Relaxed surfaces of RuGe23N32 (P-43m)

Miller indices refer to the conventional cell with roughly a = 8.2 Å. A slab's termination, or an adsorbate's site, needn't be the most stable one. Unless it was free, the lattice is the bulk crystal's, which may come from another functional.

A (100) slab (46 Ge, 64 N and 2 Ru atoms), relaxed in r2SCAN with the first 54 atoms held:
112
Lattice="8.2345 0 0 0 8.2345 0 0 0 30.889" pbc="T T F"
Ge 3.102 1.037 12.35
N 1.128 1.128 12.258
N 3.03 3.03 12.286
Ge 1.037 3.102 12.35
Ge 7.198 5.132 12.35
N 5.205 5.205 12.286
N 7.106 7.106 12.258
Ge 5.132 7.198 12.35
N 5.082 0.961 12.425
N 7.274 3.152 12.425
N 0.961 5.082 12.425
N 3.152 7.274 12.425
Ru 0 0 13.386
Ge 4.117 4.117 13.386
N 3.152 0.961 14.347
N 0.961 3.152 14.347
N 7.274 5.082 14.347
N 5.082 7.274 14.347
Ge 5.132 1.037 14.423
Ge 7.198 3.102 14.423
Ge 1.037 5.132 14.423
Ge 3.102 7.198 14.423
N 7.106 1.128 14.515
N 5.205 3.03 14.486
N 3.03 5.205 14.486
N 1.128 7.106 14.515
Ge 2.058 2.058 15.444
Ge 6.176 6.176 15.444
N 5.205 1.1 16.416
N 7.134 3.03 16.416
N 1.1 5.205 16.416
N 3.03 7.134 16.416
N 0.961 0.961 16.538
Ge 7.198 1.037 16.489
Ge 5.144 3.09 16.476
N 3.155 3.155 16.541
Ge 3.09 5.144 16.476
N 5.079 5.079 16.541
Ge 1.037 7.198 16.489
N 7.274 7.274 16.538
Ge 4.117 0 17.503
Ge 0 4.117 17.503
Ge 1.037 1.037 18.518
N 7.274 0.961 18.469
Ge 3.09 3.09 18.531
N 5.079 3.155 18.466
N 3.155 5.079 18.466
Ge 5.144 5.144 18.531
Ge 7.198 7.198 18.518
N 0.961 7.274 18.469
N 3.03 1.1 18.591
N 1.1 3.03 18.591
N 7.134 5.205 18.591
N 5.205 7.134 18.591
Ge 6.166 6.166 7.077
N 5.251 1.118 8.146
N 7.102 2.999 8.146
N 1.118 5.251 8.146
N 2.999 7.102 8.146
N 0.768 0.768 8.243
N 3.354 3.354 8.265
N 5.129 5.129 8.329
N 7.211 7.211 8.305
Ge 7.127 1.094 8.37
Ge 5.228 3.021 8.383
Ge 3.021 5.228 8.383
Ge 1.094 7.127 8.37
Ge 4.115 0.003 9.147
Ge 0.003 4.115 9.147
Ge 1.037 1.037 10.187
Ge 3.095 3.095 10.238
N 7.265 0.955 10.301
N 3.018 1.107 10.297
N 1.107 3.018 10.297
N 5.095 3.155 10.306
N 3.155 5.095 10.306
Ge 5.155 5.155 10.298
Ge 7.183 7.183 10.256
N 0.955 7.265 10.301
N 7.145 5.2 10.358
N 5.2 7.145 10.358
Ge 6.18 2.055 11.351
Ge 2.055 6.18 11.351
Ge 6.181 2.063 19.525
Ge 2.063 6.181 19.525
N 1.069 1.069 20.503
N 7.153 7.153 20.475
Ge 3.055 1.018 20.57
N 5.078 0.995 20.589
N 3.019 3.019 20.552
Ge 1.018 3.055 20.57
N 7.266 3.153 20.595
N 0.995 5.078 20.589
N 5.226 5.226 20.596
Ge 7.227 5.177 20.632
Ge 5.177 7.227 20.632
N 3.153 7.266 20.595
Ge 4.121 4.121 21.72
Ru 8.193 8.193 21.846
Ge 5.049 1.115 22.503
Ge 7.134 3.172 22.515
Ge 1.115 5.049 22.503
Ge 3.172 7.134 22.515
N 3.094 0.972 22.583
N 0.972 3.094 22.583
N 7.447 5.035 22.606
N 5.035 7.447 22.606
N 7.229 1.159 22.716
N 1.159 7.229 22.716
N 5.252 2.974 22.776
N 2.974 5.252 22.776
Ge 1.806 1.806 23.743

A (100) slab (46 Ge, 64 N and 2 Ru atoms), relaxed in r2SCAN:
112
Lattice="8.2345 0 0 0 8.2345 0 0 0 30.889" pbc="T T F"
Ge 4.117 0 7.16
N 7.298 0.913 8.146
N 0.936 7.321 8.146
N 5.033 3.175 8.166
N 3.202 5.059 8.166
Ge 0.979 0.979 8.333
N 3.05 1.048 8.331
N 1.241 2.872 8.322
N 6.994 5.363 8.322
N 5.184 7.187 8.331
Ge 7.255 7.255 8.333
Ge 3.141 3.147 8.386
Ge 5.093 5.087 8.386
Ge 6.183 2.058 9.139
Ge 2.052 6.177 9.139
Ge 1.037 3.144 10.214
Ge 7.198 5.091 10.214
Ge 3.148 1.029 10.286
N 1.085 1.053 10.316
N 3.035 3.02 10.325
N 7.278 3.137 10.321
N 0.957 5.097 10.321
N 5.2 5.214 10.325
Ge 5.086 7.206 10.286
N 7.15 7.182 10.316
N 5.103 0.968 10.373
N 3.132 7.266 10.373
Ru 0 0 11.376
Ge 4.117 4.117 11.377
N 3.153 0.954 12.3
Ge 7.203 3.116 12.334
N 0.953 3.154 12.27
Ge 1.031 5.118 12.334
N 7.282 5.08 12.27
N 5.082 7.281 12.3
Ge 5.124 1.041 12.358
N 5.225 3.022 12.448
N 3.01 5.213 12.448
Ge 3.11 7.193 12.358
N 7.13 1.12 12.461
N 1.105 7.114 12.461
Ge 2.053 2.064 13.371
Ge 6.181 6.17 13.371
Ge 7.198 1.045 14.446
N 5.212 1.099 14.356
N 7.143 3.028 14.352
Ge 5.154 3.092 14.421
Ge 3.08 5.143 14.421
N 1.092 5.206 14.352
N 3.022 7.136 14.356
Ge 1.037 7.189 14.446
N 0.961 0.96 14.474
N 3.155 3.154 14.479
N 5.079 5.081 14.479
N 7.274 7.274 14.474
Ge 4.117 0 15.444
Ge 0 4.117 15.445
Ge 1.045 1.037 16.443
N 7.274 0.961 16.415
N 5.081 3.155 16.41
N 3.154 5.079 16.41
Ge 7.189 7.198 16.443
N 0.96 7.274 16.415
N 3.028 1.092 16.537
N 1.099 3.022 16.533
Ge 3.092 3.08 16.468
Ge 5.143 5.154 16.468
N 7.136 5.212 16.533
N 5.206 7.143 16.537
Ge 6.17 2.053 17.518
Ge 2.064 6.181 17.518
N 1.12 1.105 18.428
N 3.022 3.01 18.441
N 5.213 5.225 18.441
N 7.114 7.13 18.428
Ge 1.041 3.11 18.531
Ge 7.193 5.124 18.531
Ge 3.116 1.031 18.555
N 5.08 0.953 18.619
N 7.281 3.153 18.589
N 0.954 5.082 18.589
Ge 5.118 7.203 18.555
N 3.154 7.282 18.619
Ru 0 0 19.513
Ge 4.117 4.117 19.512
N 0.968 3.132 20.516
N 7.266 5.103 20.516
N 3.137 0.957 20.568
N 7.182 1.085 20.573
N 5.214 3.035 20.564
Ge 7.206 3.148 20.603
Ge 1.029 5.086 20.603
N 3.02 5.2 20.564
N 1.053 7.15 20.573
N 5.097 7.278 20.568
Ge 5.091 1.037 20.674
Ge 3.144 7.198 20.674
Ge 2.058 2.052 21.75
Ge 6.177 6.183 21.75
Ge 5.087 3.141 22.503
Ge 3.147 5.093 22.503
Ge 7.255 0.979 22.556
N 5.363 1.241 22.567
N 7.187 3.05 22.558
N 1.048 5.184 22.558
N 2.872 6.994 22.567
Ge 0.979 7.255 22.556
N 0.913 0.936 22.743
N 3.175 3.202 22.723
N 5.059 5.033 22.723
N 7.321 7.298 22.743
Ge 0 4.117 23.729

A (100) slab (46 Ge, 64 N and 2 Ru atoms), relaxed in r2SCAN with the first 50 atoms held:
112
Lattice="8.2345 0 0 0 8.2345 0 0 0 29.9592" pbc="T T F"
Ge 3.102 1.037 12.35
N 1.128 1.128 12.258
N 3.03 3.03 12.286
Ge 1.037 3.102 12.35
Ge 7.198 5.132 12.35
N 5.205 5.205 12.286
N 7.106 7.106 12.258
Ge 5.132 7.198 12.35
N 5.082 0.961 12.425
N 7.274 3.152 12.425
N 0.961 5.082 12.425
N 3.152 7.274 12.425
Ru 0 0 13.386
Ge 4.117 4.117 13.386
N 3.152 0.961 14.347
N 0.961 3.152 14.347
N 7.274 5.082 14.347
N 5.082 7.274 14.347
Ge 5.132 1.037 14.423
Ge 7.198 3.102 14.423
Ge 1.037 5.132 14.423
Ge 3.102 7.198 14.423
N 7.106 1.128 14.515
N 5.205 3.03 14.486
N 3.03 5.205 14.486
N 1.128 7.106 14.515
Ge 2.058 2.058 15.444
Ge 6.176 6.176 15.444
N 5.205 1.1 16.416
N 7.134 3.03 16.416
N 1.1 5.205 16.416
N 3.03 7.134 16.416
N 0.961 0.961 16.538
Ge 7.198 1.037 16.489
Ge 5.144 3.09 16.476
N 3.155 3.155 16.541
Ge 3.09 5.144 16.476
N 5.079 5.079 16.541
Ge 1.037 7.198 16.489
N 7.274 7.274 16.538
Ge 4.117 0 17.503
Ge 0 4.117 17.503
Ge 1.037 1.037 18.518
N 7.274 0.961 18.469
Ge 3.09 3.09 18.531
N 5.079 3.155 18.466
N 3.155 5.079 18.466
Ge 5.144 5.144 18.531
Ge 7.198 7.198 18.518
N 0.961 7.274 18.469
Ge 2.061 2.061 7.123
Ge 6.173 6.173 7.123
N 5.24 1.121 8.134
N 7.114 2.994 8.134
N 1.121 5.24 8.134
N 2.994 7.114 8.134
N 0.934 0.934 8.279
N 3.185 3.185 8.28
N 5.049 5.049 8.28
N 7.301 7.301 8.279
Ge 7.143 1.092 8.377
Ge 5.209 3.026 8.375
Ge 3.026 5.209 8.375
Ge 1.092 7.143 8.377
Ge 4.117 0 9.179
Ge 0 4.117 9.179
Ge 1.044 1.044 10.279
N 7.274 0.96 10.285
N 3.03 1.1 10.327
N 1.1 3.03 10.327
Ge 3.083 3.083 10.294
N 5.081 3.154 10.282
N 3.154 5.081 10.282
Ge 5.151 5.151 10.294
N 7.134 5.204 10.327
N 5.204 7.134 10.327
Ge 7.191 7.191 10.279
N 0.96 7.274 10.285
Ge 6.178 2.057 11.357
Ge 2.057 6.178 11.357
N 3.013 1.102 18.601
N 1.102 3.013 18.601
N 7.132 5.221 18.601
N 5.221 7.132 18.601
Ge 6.175 2.059 19.522
Ge 2.059 6.175 19.522
N 1.07 1.07 20.549
N 7.165 7.165 20.549
Ge 3.094 1.021 20.616
N 5.093 0.984 20.572
N 3.011 3.011 20.577
Ge 1.021 3.094 20.616
N 7.25 3.142 20.572
N 0.984 5.093 20.572
Ge 7.213 5.14 20.616
N 5.223 5.223 20.577
Ge 5.14 7.213 20.616
N 3.142 7.25 20.572
Ru 0 0 21.792
Ge 4.117 4.117 21.761
Ge 5.136 1.104 22.512
Ge 7.13 3.098 22.512
Ge 1.104 5.136 22.512
Ge 3.098 7.13 22.512
N 3.231 0.841 22.577
N 0.841 3.231 22.577
N 7.394 5.003 22.577
N 5.003 7.394 22.577
N 7.111 1.123 22.695
N 1.123 7.111 22.695
N 5.254 2.98 22.768
N 2.98 5.254 22.768

A (111) slab (69 Ge, 96 N and 3 Ru atoms), relaxed in r2SCAN with the first 76 atoms held:
168
Lattice="11.6453 0 0 5.8227 10.0851 0 0 0 29.334" pbc="T T F"
Ru 5.823 3.362 11.964
Ge 11.645 3.362 11.964
Ge 8.734 8.404 11.964
Ge 14.557 8.404 11.964
N 5.823 1.519 12.616
N 11.645 1.576 12.585
N 4.227 4.283 12.616
N 7.418 4.283 12.616
N 10.107 4.26 12.599
N 13.183 4.26 12.599
N 8.743 6.623 12.599
N 14.548 6.623 12.599
N 7.187 9.297 12.585
N 10.281 9.287 12.599
N 13.01 9.287 12.599
N 16.103 9.297 12.585
N 2.914 1.683 12.674
N 8.731 1.683 12.674
N 5.823 6.72 12.674
N 11.645 6.723 12.675
Ge 1.461 0.843 13.73
Ge 10.185 0.843 13.73
Ge 10.193 5.885 13.748
Ge 13.098 5.885 13.748
Ge 5.823 8.399 13.73
Ge 11.645 8.401 13.748
Ge 4.362 0.826 13.755
Ge 7.283 0.826 13.755
Ge 2.896 3.365 13.755
Ge 8.749 3.365 13.755
Ge 4.357 5.895 13.755
Ge 7.289 5.895 13.755
N 0 0 14.764
N 8.743 5.048 14.828
N 14.548 5.048 14.828
N 11.645 10.075 14.828
N 2.908 0.11 14.899
N 8.737 0.11 14.899
N 1.549 2.464 14.899
N 4.273 2.467 14.894
N 7.372 2.467 14.894
N 10.096 2.464 14.899
N 5.823 5.151 14.894
N 11.645 5.152 14.897
N 4.464 7.511 14.899
N 7.182 7.511 14.899
N 10.285 7.509 14.897
N 13.006 7.509 14.897
Ge 5.823 3.362 15.529
Ge 11.645 3.361 15.53
Ge 8.733 8.405 15.53
Ge 14.557 8.405 15.53
Ge 2.927 1.69 16.124
Ge 8.719 1.69 16.124
Ge 5.823 6.706 16.124
Ge 11.645 6.723 16.12
Ru 0 0 16.718
Ge 5.823 0 16.718
Ge 2.911 5.043 16.718
Ge 8.734 5.043 16.718
N 10.281 5.936 17.339
N 13.01 5.936 17.339
N 11.645 8.299 17.339
N 1.596 0.921 17.37
N 4.285 0.898 17.353
N 7.36 0.898 17.353
N 10.05 0.921 17.37
N 2.92 3.262 17.353
N 8.725 3.262 17.353
N 5.823 3.362 17.429
N 11.645 3.358 17.429
N 4.458 5.925 17.353
N 7.187 5.925 17.353
N 5.823 8.242 17.37
N 8.731 8.406 17.429
N 14.56 8.406 17.429
Ge 8.791 1.65 7.637
Ge 2.86 1.652 7.639
Ge 5.824 6.789 7.637
N 4.414 2.549 7.797
N 7.236 2.547 7.791
N 5.824 4.994 7.79
N 10.258 2.606 7.862
N 13.037 2.606 7.863
N 7.386 7.581 7.862
N 15.907 7.581 7.863
N 8.775 9.987 7.863
N 14.519 9.986 7.863
N 0.001 0.001 7.961
N 8.893 5.134 7.956
N 14.402 5.134 7.957
N 11.647 9.906 7.957
Ge 5.826 1.574 8.508
Ge 4.276 4.259 8.507
Ge 7.373 4.257 8.496
Ge 11.647 1.67 8.801
Ge 7.27 9.252 8.801
Ge 16.024 9.252 8.801
Ge 10.062 4.092 9.048
Ge 13.232 4.092 9.047
Ge 8.575 6.668 9.048
Ge 14.717 6.668 9.047
Ge 10.159 9.413 9.047
Ge 13.133 9.412 9.047
N 11.647 3.408 9.98
N 8.775 8.383 9.98
N 14.517 8.382 9.98
N 10.128 5.848 10.11
N 13.163 5.848 10.11
N 11.646 8.476 10.11
N 1.377 0.795 10.153
N 4.463 0.836 10.191
N 7.183 0.836 10.189
N 10.269 0.795 10.153
N 2.955 3.448 10.192
N 8.694 3.447 10.191
N 4.315 5.803 10.189
N 7.332 5.805 10.191
N 5.823 8.496 10.153
N 5.833 3.369 10.311
Ge 2.891 1.669 10.796
Ge 8.756 1.67 10.796
Ge 5.824 6.748 10.796
Ge 11.646 6.724 10.763
Ge 0 0 11.27
Ge 5.823 0.006 11.324
Ge 2.916 5.04 11.324
Ge 8.729 5.039 11.324
Ge 13.129 7.58 18.45
Ge 10.132 2.54 18.547
Ge 11.649 5.016 18.464
Ge 7.265 7.505 18.547
Ge 10.169 7.58 18.464
Ge 2.959 0.039 18.557
Ge 8.701 0.039 18.567
Ge 1.513 2.543 18.556
Ge 4.335 2.503 18.578
Ge 7.305 2.495 18.574
Ge 5.814 5.079 18.574
Ge 4.385 7.516 18.567
N 2.904 1.677 19.501
N 8.741 1.682 19.502
N 5.827 6.729 19.502
N 11.666 6.735 19.497
N 14.555 6.857 19.633
N 13.216 9.175 19.634
N 11.645 1.791 19.67
N 10.307 4.13 19.66
N 12.969 4.127 19.671
N 8.73 6.862 19.659
N 7.373 9.189 19.67
N 10.058 9.168 19.669
N 15.92 9.192 19.661
N 5.821 1.751 19.81
N 4.427 4.165 19.81
N 7.211 4.163 19.806
Ge 17.462 10.082 19.852
Ge 8.827 5.096 20.183
Ge 14.446 5.103 20.213
Ge 11.642 9.96 20.214
Ge 11.634 3.339 21.023
Ge 8.71 8.406 21.023
Ge 5.816 3.358 21.1
Ge 14.462 8.349 21.074
Ru 11.715 6.767 21.447
N 10.214 5.904 21.666
N 13.338 6.066 21.697
N 11.913 8.522 21.698

A (210) slab (69 Ge, 96 N and 3 Ru atoms), relaxed in r2SCAN with the first 68 atoms held:
168
Lattice="8.2345 0 0 0 18.4129 0 0 0 25.638" pbc="T T F"
N 7.106 7.87 10.893
N 3.03 17.069 10.942
N 5.079 3.132 10.996
Ge 3.09 3.219 11.025
Ge 5.132 7.829 11.016
N 0.961 12.341 10.993
Ge 7.198 12.419 11.039
Ge 1.037 17.045 11.035
N 1.1 3.3 11.052
N 3.152 7.795 11.117
N 5.205 12.512 11.063
N 7.274 16.999 11.113
Ge 6.176 4.604 11.486
Ge 2.058 13.81 11.485
N 3.155 1.411 11.856
Ge 5.144 1.382 11.943
N 1.128 5.851 11.902
Ge 3.102 5.974 11.943
Ge 1.037 10.604 11.946
N 7.274 10.614 11.856
N 5.205 15.101 11.926
N 7.134 1.355 12.024
N 5.082 6.076 11.977
N 3.03 10.567 12.035
Ge 7.198 15.19 11.962
N 0.961 15.28 11.973
Ru 0 7.365 12.407
Ge 4.117 16.572 12.407
N 3.03 4.163 12.778
N 5.082 8.654 12.836
N 7.134 13.375 12.789
N 0.961 17.863 12.84
Ge 1.037 4.127 12.867
Ge 3.102 8.756 12.87
N 1.128 8.879 12.911
Ge 5.144 13.348 12.87
N 5.205 18.042 12.887
Ge 7.198 17.953 12.851
N 7.274 4.116 12.957
N 3.155 13.319 12.957
Ge 2.058 0.92 13.328
Ge 6.176 10.127 13.327
N 3.152 6.935 13.696
N 7.274 16.144 13.7
N 5.205 2.218 13.75
Ge 7.198 2.311 13.774
N 0.961 2.39 13.82
Ge 5.132 6.902 13.797
N 1.1 11.43 13.761
Ge 3.09 11.511 13.788
N 5.079 11.598 13.817
Ge 1.037 16.098 13.778
N 7.106 6.861 13.92
N 3.03 16.074 13.871
Ge 4.117 3.683 14.248
Ge 0 12.889 14.248
N 7.106 0.505 14.575
N 3.03 9.704 14.625
Ge 5.132 0.464 14.698
N 0.961 4.976 14.676
N 5.205 5.147 14.745
Ge 7.198 5.054 14.721
Ge 1.037 9.68 14.718
N 5.079 14.18 14.678
N 1.1 14.348 14.734
Ge 3.09 14.267 14.707
N 3.152 0.43 14.8
N 7.274 9.634 14.796
N 2.964 5.547 7.079
Ge 7.202 1.356 7.237
N 7.196 15.174 7.179
N 0.945 1.315 7.296
N 5.019 10.438 7.28
Ge 3.052 10.492 7.256
N 7.549 5.848 7.362
N 3.356 15.052 7.408
Ge 1.238 5.804 7.527
Ge 5.276 15.033 7.464
Ge 1.895 2.633 8.006
Ge 5.955 11.718 8.042
N 7.326 18.052 8.131
N 5.258 4.033 8.218
N 3.173 8.815 8.153
N 1.105 13.168 8.204
N 0.898 4.098 8.345
N 5.098 13.311 8.259
Ge 3.014 13.422 8.343
Ge 0.966 18.13 8.332
Ge 7.119 4.259 8.36
N 6.988 8.719 8.357
Ge 5.071 8.793 8.352
N 2.829 17.851 8.381
Ge 4.055 5.45 8.538
Ru 8.213 14.694 8.549
Ge 7.202 6.959 8.909
N 7.105 2.364 9.048
Ge 3.18 16.159 9.024
N 5.164 6.937 9.081
N 3.01 11.588 9.064
N 5.158 16.046 9.12
N 3.211 2.229 9.232
Ge 5.188 2.466 9.231
N 1.011 6.844 9.156
Ge 1.072 11.589 9.25
N 0.942 16.111 9.151
N 7.298 11.442 9.256
Ge 2.117 8.304 9.574
Ge 6.261 17.542 9.556
Ge 3.122 0.403 10.044
N 5.094 0.571 10.039
Ge 7.227 9.614 10.023
N 3.16 14.332 10.03
N 1.068 0.402 10.129
Ge 1.014 5.077 10.143
N 7.28 5.118 10.062
N 5.174 9.617 10.12
N 0.979 9.785 10.055
N 3.007 4.992 10.194
N 7.124 14.199 10.175
Ge 5.139 14.286 10.156
Ge 8.197 1.867 10.56
Ge 4.086 11.053 10.58
Ge 2.056 6.466 15.106
Ge 6.175 15.656 15.11
N 7.244 3.285 15.585
N 0.984 7.876 15.617
N 3.14 12.505 15.595
N 1.102 16.918 15.632
N 5.094 17.101 15.635
Ge 0.985 3.2 15.717
N 5.215 7.744 15.738
N 7.08 12.408 15.724
Ge 3.079 17.043 15.685
N 2.967 3.15 15.758
Ge 7.216 7.843 15.763
Ge 5.103 12.306 15.762
Ru 8.144 0.058 16.322
Ge 4.03 9.269 16.279
N 0.84 10.746 16.436
Ge 3.068 1.271 16.487
N 1.093 1.41 16.499
N 5.003 1.482 16.483
N 3.173 6.016 16.507
Ge 5.053 5.989 16.48
N 7.09 5.967 16.52
Ge 7.129 10.432 16.511
Ge 0.945 15.178 16.463
N 2.982 15.215 16.505
N 7.295 15.282 16.539
N 5.259 10.629 16.576
Ge 5.837 3.006 16.754
Ge 1.73 12.198 16.777
Ge 2.983 4.385 17.214
Ge 7.119 13.598 17.177
N 7.535 8.831 17.401
N 3.292 18.056 17.391
N 6.886 0.016 17.504
N 1.163 4.072 17.491
Ge 1.182 8.377 17.529
N 5.3 13.322 17.499
Ge 5.12 17.59 17.525
N 4.893 4.35 17.582
N 2.849 9.14 17.641
N 0.786 13.579 17.576
Ge 4.386 14.866 17.742
Ge 0.239 5.645 17.778
N 1.174 6.86 18.567
N 5.217 16.134 18.593

A (210) slab (69 Ge, 96 N and 3 Ru atoms), relaxed in r2SCAN with the first 68 atoms held:
168
Lattice="8.2345 0 0 0 18.4129 0 0 0 25.638" pbc="T T F"
N 7.106 7.87 10.893
N 3.03 17.069 10.942
N 5.079 3.132 10.996
Ge 3.09 3.219 11.025
Ge 5.132 7.829 11.016
N 0.961 12.341 10.993
Ge 7.198 12.419 11.039
Ge 1.037 17.045 11.035
N 1.1 3.3 11.052
N 3.152 7.795 11.117
N 5.205 12.512 11.063
N 7.274 16.999 11.113
Ge 6.176 4.604 11.486
Ge 2.058 13.81 11.485
N 3.155 1.411 11.856
Ge 5.144 1.382 11.943
N 1.128 5.851 11.902
Ge 3.102 5.974 11.943
Ge 1.037 10.604 11.946
N 7.274 10.614 11.856
N 5.205 15.101 11.926
N 7.134 1.355 12.024
N 5.082 6.076 11.977
N 3.03 10.567 12.035
Ge 7.198 15.19 11.962
N 0.961 15.28 11.973
Ru 0 7.365 12.407
Ge 4.117 16.572 12.407
N 3.03 4.163 12.778
N 5.082 8.654 12.836
N 7.134 13.375 12.789
N 0.961 17.863 12.84
Ge 1.037 4.127 12.867
Ge 3.102 8.756 12.87
N 1.128 8.879 12.911
Ge 5.144 13.348 12.87
N 5.205 18.042 12.887
Ge 7.198 17.953 12.851
N 7.274 4.116 12.957
N 3.155 13.319 12.957
Ge 2.058 0.92 13.328
Ge 6.176 10.127 13.327
N 3.152 6.935 13.696
N 7.274 16.144 13.7
N 5.205 2.218 13.75
Ge 7.198 2.311 13.774
N 0.961 2.39 13.82
Ge 5.132 6.902 13.797
N 1.1 11.43 13.761
Ge 3.09 11.511 13.788
N 5.079 11.598 13.817
Ge 1.037 16.098 13.778
N 7.106 6.861 13.92
N 3.03 16.074 13.871
Ge 4.117 3.683 14.248
Ge 0 12.889 14.248
N 7.106 0.505 14.575
N 3.03 9.704 14.625
Ge 5.132 0.464 14.698
N 0.961 4.976 14.676
N 5.205 5.147 14.745
Ge 7.198 5.054 14.721
Ge 1.037 9.68 14.718
N 5.079 14.18 14.678
N 1.1 14.348 14.734
Ge 3.09 14.267 14.707
N 3.152 0.43 14.8
N 7.274 9.634 14.796
N 2.972 5.631 7.083
Ge 7.195 1.34 7.237
N 7.196 15.158 7.172
N 0.937 1.291 7.29
N 5.022 10.442 7.285
Ge 3.055 10.497 7.257
N 7.555 5.847 7.362
N 3.354 15.054 7.407
Ge 1.241 5.814 7.529
Ge 5.273 15.041 7.466
Ge 1.875 2.597 8.025
Ge 5.957 11.727 8.041
N 7.319 18.046 8.138
N 5.253 4.038 8.217
N 3.174 8.82 8.158
N 1.106 13.172 8.208
N 0.918 4.094 8.331
N 5.095 13.315 8.259
Ge 3.015 13.425 8.343
Ge 0.964 18.104 8.34
Ge 7.119 4.256 8.354
N 6.99 8.717 8.359
Ge 5.072 8.798 8.353
N 2.838 17.861 8.38
Ge 4.055 5.461 8.545
Ru 8.212 14.694 8.544
Ge 7.204 6.957 8.911
N 7.106 2.369 9.043
Ge 3.165 16.16 9.022
N 5.168 6.94 9.085
N 3.011 11.587 9.063
N 5.154 16.045 9.125
N 0.964 16.128 9.15
N 3.209 2.228 9.234
Ge 5.188 2.466 9.231
N 1.008 6.845 9.16
Ge 1.072 11.593 9.25
N 7.299 11.442 9.255
Ge 2.116 8.306 9.576
Ge 6.256 17.538 9.561
Ge 3.124 0.4 10.044
N 5.096 0.575 10.041
Ge 7.228 9.618 10.023
N 3.161 14.328 10.033
N 1.068 0.406 10.128
Ge 1.016 5.073 10.142
N 7.282 5.115 10.057
N 5.175 9.616 10.122
N 0.978 9.785 10.056
N 3.006 4.994 10.192
N 7.124 14.199 10.181
Ge 5.139 14.289 10.156
Ge 8.196 1.864 10.561
Ge 4.087 11.056 10.579
Ge 2.055 6.465 15.107
Ge 6.176 15.656 15.109
N 7.243 3.286 15.585
N 0.983 7.877 15.618
N 3.14 12.503 15.595
N 1.105 16.918 15.635
N 5.096 17.099 15.636
Ge 0.985 3.192 15.717
N 5.215 7.744 15.738
N 7.083 12.405 15.726
Ge 3.081 17.042 15.684
N 2.967 3.154 15.753
Ge 7.215 7.844 15.766
Ge 5.104 12.309 15.76
Ru 8.142 0.053 16.324
Ge 4.033 9.269 16.274
N 0.844 10.739 16.441
Ge 3.062 1.266 16.492
N 1.096 1.413 16.5
N 4.999 1.481 16.486
N 3.173 6.02 16.509
Ge 5.052 5.987 16.481
N 7.091 5.97 16.519
Ge 7.129 10.435 16.51
Ge 0.947 15.178 16.463
N 2.983 15.21 16.505
N 7.297 15.281 16.539
N 5.259 10.629 16.574
Ge 5.835 3.003 16.754
Ge 1.731 12.198 16.775
Ge 2.984 4.383 17.209
Ge 7.12 13.599 17.178
N 7.531 8.834 17.402
N 3.294 18.049 17.39
N 6.886 0.018 17.507
N 1.165 4.073 17.491
Ge 1.176 8.38 17.528
N 5.301 13.319 17.498
Ge 5.12 17.585 17.528
N 4.893 4.35 17.58
N 2.845 9.149 17.637
N 0.787 13.577 17.575
Ge 4.385 14.863 17.743
Ge 0.244 5.646 17.774
N 1.172 6.865 18.567
N 5.221 16.127 18.593

A (110) slab (46 Ge, 64 N and 2 Ru atoms), relaxed in r2SCAN with the first 56 atoms held:
112
Lattice="8.2345 0 0 0 11.6453 0 0 0 24.7652" pbc="T T F"
Ru 0 0 10.137
N 5.082 1.359 10.137
Ge 3.102 1.466 10.137
N 1.128 1.596 10.137
Ge 6.176 2.911 10.137
N 1.1 4.285 10.137
Ge 3.09 4.37 10.137
N 5.079 4.462 10.137
Ge 0 5.823 10.137
N 5.079 7.183 10.137
Ge 3.09 7.275 10.137
N 1.1 7.36 10.137
Ge 6.176 8.735 10.137
N 1.128 10.05 10.137
Ge 3.102 10.179 10.137
N 5.082 10.286 10.137
N 3.152 0 11.496
N 3.03 2.92 11.501
N 3.155 5.823 11.497
N 3.03 8.725 11.501
Ge 5.132 0 11.603
Ge 1.037 2.927 11.597
Ge 5.144 5.823 11.589
Ge 1.037 8.719 11.597
N 7.106 0 11.733
N 7.274 2.908 11.686
N 7.134 5.823 11.675
N 7.274 8.737 11.686
Ge 2.058 0 13.048
N 0.961 1.549 13.045
Ge 4.117 2.911 13.048
Ge 7.198 4.362 13.033
N 5.205 4.458 13.039
Ge 2.058 5.823 13.049
N 5.205 7.187 13.039
Ge 7.198 7.283 13.033
Ge 4.117 8.734 13.048
N 0.961 10.096 13.045
N 5.205 1.365 13.057
Ge 7.198 1.461 13.064
N 0.961 4.273 13.051
N 0.961 7.372 13.051
Ge 7.198 10.185 13.064
N 5.205 10.281 13.057
N 7.134 0 14.422
N 7.274 2.914 14.41
N 7.106 5.823 14.364
N 7.274 8.731 14.41
Ge 5.144 0 14.507
Ge 1.037 2.896 14.499
Ge 5.132 5.823 14.493
Ge 1.037 8.749 14.499
N 3.155 0 14.599
N 3.03 2.902 14.595
N 3.152 5.823 14.6
N 3.03 8.743 14.595
Ge 1.962 5.823 6.843
N 5.242 1.404 7.136
N 0.741 4.31 7.138
N 0.741 7.335 7.138
N 5.242 10.241 7.136
N 0.919 1.535 7.193
N 5.358 4.441 7.179
N 5.358 7.205 7.179
N 0.919 10.11 7.193
Ge 7.209 1.385 7.314
Ge 7.209 10.26 7.314
Ge 1.753 0 7.537
Ge 4.411 2.942 7.457
Ge 7.202 4.354 7.527
Ge 7.202 7.291 7.527
Ge 4.411 8.703 7.457
Ge 5.073 0 8.548
Ge 1.094 2.979 8.52
Ge 1.094 8.666 8.52
N 7.05 0 8.572
N 7.292 2.836 8.608
Ge 5.015 5.823 8.58
N 7.292 8.81 8.608
N 3.048 2.937 8.71
N 7.048 5.823 8.681
N 3.048 8.709 8.71
N 3.142 0 8.757
N 3.139 5.823 8.783
N 1.072 1.454 15.924
N 1.072 10.191 15.924
Ge 8.158 0 15.984
N 5.127 1.416 15.953
Ge 6.278 2.872 16.029
N 0.982 4.296 15.993
N 5.166 4.397 16.004
N 5.166 7.249 16.004
N 0.982 7.35 15.993
Ge 6.278 8.773 16.029
N 5.127 10.229 15.953
Ge 3.094 1.437 16.091
Ge 3.116 4.348 16.111
Ru 8.104 5.823 16.054
Ge 3.116 7.297 16.111
Ge 3.094 10.208 16.091
Ge 5.296 0 17.22
Ge 0.848 2.796 17.234
Ge 0.848 8.849 17.234
N 2.74 2.9 17.331
N 3.352 5.823 17.321
Ge 5.246 5.823 17.275
N 2.74 8.746 17.331
N 3.404 0 17.357
N 7.156 0 17.594
N 7.278 2.58 17.59
N 7.209 5.823 17.567
N 7.278 9.065 17.59
